Relaxed surfaces of Y2C (R-3m)

Miller indices refer to the conventional cell with roughly a = 3.6 Å, c = 18.0 Å. A slab's termination, or an adsorbate's site, needn't be the most stable one. Unless it was free, the lattice is the bulk crystal's, which may come from another functional.

A (10-11) slab (4 C and 8 Y atoms, net moment 2.4 μB), relaxed in r2SCAN+D4:
12
Lattice="3.6106 0 0 -1.8053 6.1963 0 0 0 26.1508" pbc="T T F"
Y 0 4.609 7.761
C 1.805 5.922 8.577
Y 1.805 1.352 9.184
Y 1.805 5.132 10.81
C 1.805 0.485 11.54
Y 0 1.991 12.299
Y 0 5.783 13.852
C 0 1.093 14.61
Y 1.805 2.642 15.341
Y 0 0.226 16.966
C 1.805 1.852 17.574
Y 0 3.165 18.39

A (0 1 -1 11) slab (7 C and 14 Y atoms, net moment 3.5 μB), relaxed in r2SCAN+D4:
21
Lattice="3.6106 0 0 1.8053 12.9907 0 0 0 27.4674" pbc="T T F"
Y 3.611 2.436 7.959
Y 3.611 12.515 9.134
C 1.805 1.905 9.31
Y 1.805 9.721 10.546
C 1.805 12.225 10.8
Y 3.611 1.695 11.076
Y 3.611 6.917 12.055
C 3.611 9.408 12.185
Y 3.611 11.89 12.477
Y 1.805 4.179 13.609
C 1.805 6.664 13.734
Y 1.805 9.148 13.858
Y 3.611 1.438 14.991
C 3.611 3.92 15.282
Y 3.611 6.41 15.412
Y 3.611 11.633 16.392
C 1.805 1.103 16.668
Y 1.805 3.607 16.922
C 1.805 11.423 18.158
Y 3.611 0.812 18.333
Y 3.611 10.892 19.508

A (20-25) slab (8 C and 16 Y atoms, net moment 3.7 μB), relaxed in r2SCAN+D4:
24
Lattice="3.6106 0 0 -1.8053 13.2812 0 0 0 26.2317" pbc="T T F"
Y 0 4.401 7.822
C 1.805 5.889 8.31
Y 0 7.565 8.625
Y 0 11.585 9.109
C 1.805 13.042 9.633
Y 1.805 1.491 9.848
Y 1.805 5.553 10.67
C 0 7.234 11.015
Y 1.805 8.892 11.418
Y 1.805 12.813 11.986
C 1.805 1.192 12.358
Y 0 2.827 12.749
Y 0 6.881 13.483
C 1.805 8.516 13.874
Y 0 10.176 14.245
Y 1.805 0.816 14.813
C 0 2.474 15.216
Y 1.805 4.155 15.561
Y 1.805 8.217 16.383
C 0 9.947 16.599
Y 1.805 11.405 17.123
Y 0 2.143 17.607
C 1.805 3.819 17.921
Y 0 5.307 18.41

A (01-18) slab (6 C and 12 Y atoms, net moment 5.6 μB), relaxed in r2SCAN+D4:
18
Lattice="3.6106 0 0 0 10.3361 0 0 0 27.9335" pbc="T T F"
Y 0 3.17 7.982
C 1.805 2.771 9.376
Y 1.805 0.383 9.493
C 0 0.302 11.171
Y 0 2.776 11.152
Y 0 8.118 11.292
Y 1.805 0.194 12.888
C 1.805 8.029 12.94
Y 1.805 5.561 13.263
Y 0 8.036 14.671
Y 0 3.067 15.046
C 0 5.568 14.993
Y 1.805 5.48 16.642
Y 1.805 0.485 16.781
C 1.805 2.959 16.763
Y 0 2.878 18.441
C 0 0.49 18.557
Y 1.805 0.091 19.951

A (1 1 -2 12) slab (9 C and 18 Y atoms, net moment 5.9 μB), relaxed in r2SCAN+D4:
27
Lattice="6.2537 0 0 2.0846 9.458 0 0 0 26.6739" pbc="T T F"
Y 6.46 3.293 7.801
Y 3.138 1.655 8.846
C 2.11 3.668 8.931
Y 3.971 4.836 9.495
C 5.232 2.67 9.725
Y 6.279 0.358 9.967
C 2.072 1.132 11.008
Y 1.018 3.451 10.956
Y 5.209 8.372 11.156
Y 4.164 2.069 11.987
C 7.289 9.26 12.115
Y 2.099 7.016 12.339
Y 1.055 0.677 13.197
C 4.169 7.889 13.337
Y 5.199 5.643 13.477
Y 6.239 8.762 14.335
C 7.303 6.518 14.558
Y 2.09 4.251 14.687
Y 3.129 7.406 15.518
Y 5.236 2.869 15.718
C 4.182 5.188 15.666
Y 6.228 5.962 16.707
C 1.021 3.65 16.949
Y 2.283 1.484 17.179
C 4.143 2.652 17.742
Y 3.116 4.666 17.828
Y 6.047 3.027 18.873

A (01-15) slab (5 C and 10 Y atoms, net moment 3.7 μB), relaxed in r2SCAN+D4:
15
Lattice="3.6106 0 0 1.8053 8.0291 0 0 0 28.1407" pbc="T T F"
Y 3.611 3.758 7.809
C 1.805 3.832 9.265
Y 1.805 1.569 10.025
Y 3.611 4.332 10.971
C 3.611 1.947 11.652
Y 1.805 7.586 12.431
Y 1.805 2.299 13.359
C 3.611 7.94 14.07
Y 3.611 5.552 14.782
Y 3.611 0.265 15.709
C 1.805 5.904 16.489
Y 1.805 3.519 17.17
Y 3.611 6.282 18.116
C 3.611 4.019 18.875
Y 1.805 4.093 20.332

A (31-42) slab (12 C and 24 Y atoms, net moment 0.8 μB), relaxed in r2SCAN+D4:
36
Lattice="6.4539 0 0 2.4141 12.3755 0 0 0 25.6956" pbc="T T F"
Y 4.779 1.533 7.733
C 6.442 0.193 8.495
Y 4.099 11.041 8.475
Y 3.589 4.826 8.556
C 5.321 3.333 9.102
Y 2.48 8.09 9.372
Y 0.987 1.998 9.507
C 4.268 6.595 9.919
Y 6.338 5.242 10.243
Y 7.849 11.572 10.297
C 3.376 9.995 10.487
Y 5.315 8.534 11.036
Y 4.507 2.516 11.203
C 6.467 1.088 11.701
Y 4.337 11.952 11.947
Y 3.462 5.827 12.007
C 5.469 4.397 12.473
Y 2.462 9.215 12.759
Y 0.962 2.963 12.937
C 4.409 7.781 13.223
Y 5.541 0.226 13.748
Y 6.416 6.352 13.689
C 3.411 11.09 13.995
Y 5.371 9.663 14.492
Y 4.563 3.645 14.659
C 6.502 2.183 15.209
Y 2.029 0.607 15.398
Y 3.54 6.937 15.453
C 5.61 5.583 15.777
Y 2.437 10.181 16.189
Y 0.944 4.088 16.323
C 4.557 8.846 16.594
Y 6.289 7.353 17.139
Y 5.779 1.137 17.221
C 3.436 11.985 17.201
Y 5.099 10.645 17.963

A (13-41) slab (12 C and 24 Y atoms, net moment 5.1 μB), relaxed in r2SCAN+D4:
36
Lattice="8.2296 0 0 -0.4829 9.6729 0 0 0 26.1107" pbc="T T F"
Y 3.744 3.323 7.78
Y 1.217 5.744 8.593
C 5.738 2.717 8.672
Y 7.966 2.1 8.832
C 3.371 5.066 9.277
Y 7.094 8.302 9.374
Y 5.779 4.663 9.907
C 0.998 7.536 10.097
Y 5.1 1.273 10.32
C 7.498 0.601 10.699
Y 3.365 7.077 10.653
Y 2.733 3.784 11.194
Y 1.067 9.645 11.41
C 5.066 3.247 11.904
Y 0.34 6.345 12.032
Y 7.389 2.609 12.368
C 2.689 5.766 12.674
Y 6.244 8.947 12.742
Y 4.98 5.206 13.369
C 0.305 8.387 13.437
Y 4.318 1.871 13.743
Y 2.654 7.808 14.079
C 6.641 1.233 14.207
Y 1.927 4.508 14.701
Y 0.745 0.695 14.916
C 4.209 3.878 15.411
Y 7.859 7.076 15.458
Y 6.607 3.207 15.79
C 1.997 6.617 16.014
Y 5.445 9.49 16.204
Y 4.13 5.851 16.736
C -0.376 9.086 16.834
Y 3.74 2.38 17.278
C 5.969 1.763 17.439
Y 1.777 8.408 17.518
Y 7.963 1.156 18.331

A (1 2 -3 14) slab (12 C and 24 Y atoms, net moment 3.9 μB), relaxed in r2SCAN+D4:
36
Lattice="8.2296 0 0 0 9.5527 0 0 0 27.3303" pbc="T T F"
Y 2.843 3.228 8.633
Y 5.036 0.149 8.691
Y 2.133 6.941 9.419
C 4.325 7.665 9.417
C 3.47 1.381 9.841
Y 5.127 5.602 9.852
Y 1.186 0.689 10.334
C 2.825 4.766 10.419
Y 0.417 4.095 11.131
Y 4.119 8.847 11.399
C 1.801 8.179 11.48
Y 3.499 2.752 11.812
Y 7.772 7.497 12.012
C 1.096 2.046 12.305
Y 2.652 6.103 12.61
Y 6.992 1.377 12.941
C 0.368 5.46 13.198
Y 1.759 9.533 13.629
Y 6.296 4.797 13.701
C 7.688 8.869 14.132
Y 1.064 3.399 14.39
Y 5.404 8.226 14.721
C 6.96 2.73 15.025
Y 0.284 6.832 15.318
Y 4.557 2.024 15.518
Y 3.937 5.482 15.932
C 6.255 6.15 15.85
Y 7.639 0.682 16.2
C 5.231 0.01 16.911
Y 6.869 4.088 16.996
C 4.586 3.396 17.489
Y 2.929 8.727 17.478
C 3.731 6.664 17.913
Y 5.922 7.388 17.911
Y 3.019 4.627 18.64
Y 5.212 1.548 18.698

A (12-32) slab (9 C and 18 Y atoms, net moment 2.9 μB), relaxed in r2SCAN+D4:
27
Lattice="7.3952 0 0 -2.1068 7.9553 0 0 0 25.8014" pbc="T T F"
Y 3.144 2.864 7.749
C 3.39 4.964 8.587
Y 3.499 7.272 8.709
Y -0.405 7.753 8.863
C 1.844 2.083 9.485
Y 5.161 4.707 10.023
Y 1.721 4.522 10.114
C 5.244 7.21 10.387
Y 0.058 1.622 11.07
Y 3.482 1.808 11.19
C 3.522 4.213 11.853
Y 3.559 6.633 12.291
Y -0.425 6.844 12.26
C 1.763 1.286 12.901
Y 1.844 3.683 13.542
Y 5.255 3.894 13.51
C 5.292 6.314 13.948
Y 0.044 0.765 14.611
Y 3.468 0.951 14.732
C 3.57 3.318 15.414
Y -0.302 6.005 15.687
Y 3.653 5.821 15.778
C 1.682 0.489 16.317
Y 1.823 2.775 16.938
Y 5.315 3.255 17.092
C 5.424 5.564 17.214
Y -1.725 7.663 18.053

A (13-44) slab (12 C and 24 Y atoms, net moment 6.7 μB), relaxed in r2SCAN+D4:
36
Lattice="7.3952 0 0 -0.344 10.9432 0 0 0 26.3079" pbc="T T F"
Y 3.279 2.696 7.813
Y 1.42 10.424 8.611
C 3.458 4.687 8.833
Y 3.567 6.973 9.142
C 1.958 1.697 9.409
Y 7.119 7.431 9.411
C -0.075 9.665 10.218
Y 1.766 4.106 10.288
Y 5.218 4.33 10.275
C 5.296 6.783 10.825
Y 0.129 1.074 10.914
Y 3.524 1.325 11.18
Y 5.419 9.083 11.711
C 3.529 3.662 12.015
Y 1.452 9.222 11.981
Y 3.568 6.038 12.66
Y 7.007 6.238 12.684
C 1.783 0.669 12.774
C 7.031 8.542 13.534
Y 1.807 2.974 13.624
Y 5.246 3.174 13.648
C 5.285 5.55 14.293
Y 7.018 10.933 14.327
Y 3.395 0.128 14.596
Y 5.29 7.887 15.128
Y 1.29 8.138 15.394
C 3.518 2.429 15.483
Y 3.596 4.882 16.033
Y 7.048 5.106 16.02
C 1.15 10.489 16.089
Y 1.695 1.781 16.897
C 6.856 7.515 16.899
Y 5.247 2.238 17.166
C 5.356 4.525 17.474
Y 7.05 9.731 17.697
Y 5.535 6.516 18.495

A (01-12) slab (6 C and 12 Y atoms, net moment 0.6 μB), relaxed in r2SCAN+D4:
18
Lattice="3.6106 0 0 0 6.4539 0 0 0 32.9351" pbc="T T F"
Y 0 3.46 7.812
C 1.805 4.441 8.926
Y 0 5.786 10.091
Y 1.805 2.923 10.755
C 0 4.103 11.965
Y 1.805 5.19 13.279
Y 0 2.314 13.671
C 1.805 3.35 14.972
Y 0 4.367 16.331
Y 1.805 1.471 16.604
C 0 2.489 17.963
Y 1.805 3.524 19.264
Y 0 0.648 19.656
C 1.805 1.735 20.97
Y 0 2.915 22.18
Y 1.805 0.052 22.844
C 0 1.398 24.009
Y 1.805 2.378 25.123

A (21-31) slab (9 C and 18 Y atoms, net moment 5.2 μB), relaxed in r2SCAN+D4:
27
Lattice="6.4539 0 0 -3.0299 9.0595 0 0 0 25.3488" pbc="T T F"
Y 4.811 1.541 7.692
Y -1.302 7.711 8.218
C 0.001 0.128 8.35
Y 3.56 4.703 8.807
C 5.333 3.189 9.24
Y 0.988 1.828 9.542
C -2.039 6.473 10.135
Y 2.429 8.042 10.074
Y -0.095 4.982 10.558
Y 4.505 2.195 11.246
C 0.021 0.743 11.637
Y -1.095 8.27 11.766
Y 3.484 5.458 12.303
C -1.01 3.979 12.674
Y 0.95 2.501 13.046
Y 2.499 8.747 13.583
C -2.041 7.215 13.712
Y -0.071 5.764 14.103
Y 4.529 2.977 14.791
C 0.019 1.486 15.213
Y -1.025 8.976 15.274
Y 3.446 6.13 15.807
C -0.899 4.769 16.109
Y 0.874 3.255 16.542
C -2.021 7.83 16.999
Y 5.736 0.248 17.13
Y -0.377 6.418 17.657

A (11-23) slab (6 C and 12 Y atoms, net moment 1.6 μB), relaxed in r2SCAN+D4:
18
Lattice="6.2537 0 0 -1.0423 6.3692 0 0 0 24.7162" pbc="T T F"
Y 0.181 4.737 7.685
Y 5.034 0.645 8.323
C 2.091 5.716 8.411
Y 3.173 3.999 9.451
C 5.22 5.391 9.626
Y 2.067 0.299 10.219
Y 0.013 3.56 11.077
C 2.089 4.799 11.605
Y 4.148 6.142 11.834
Y 3.148 3.014 12.882
C 5.207 4.357 13.111
Y 1.029 5.597 13.639
Y 0.018 2.488 14.497
C 2.076 3.766 15.09
Y 4.123 5.158 15.265
C 5.205 3.441 16.305
Y 3.304 2.143 16.393
Y 0.861 4.42 17.031

A (1 2 -3 11) slab (11 C and 22 Y atoms, net moment 4 μB), relaxed in r2SCAN+D4:
33
Lattice="8.2296 0 0 3.9602 8.6932 0 0 0 27.1328" pbc="T T F"
Y 8.971 6.636 8.446
Y 4.307 1.612 8.719
C 7.616 4.989 9.263
Y 5.326 5.204 9.569
Y 7.554 2.77 9.729
C 8.232 8.297 9.816
C 5.174 2.905 10.484
Y 5.968 8.544 10.602
Y 8.147 6.001 11.276
Y 2.778 3.234 11.468
C 5.785 6.337 11.675
Y 5.093 0.702 11.792
Y 3.503 6.631 12.483
C 2.751 1.022 12.577
Y 5.785 4.087 12.711
Y 8.659 1.362 13.337
C 3.477 4.414 13.566
Y 6.525 7.466 13.796
Y 9.399 4.741 14.422
Y 3.452 2.198 14.65
C 4.204 7.806 14.556
Y 10.091 8.126 15.341
C 1.17 2.492 15.458
Y 4.176 5.595 15.664
Y 7.037 2.827 15.857
Y 0.986 0.285 16.531
C 10.011 5.923 16.649
C 6.952 0.532 17.317
Y 7.63 6.058 17.404
Y 9.858 3.625 17.564
C 7.568 3.839 17.87
Y 10.877 7.216 18.414
Y 6.213 2.193 18.687
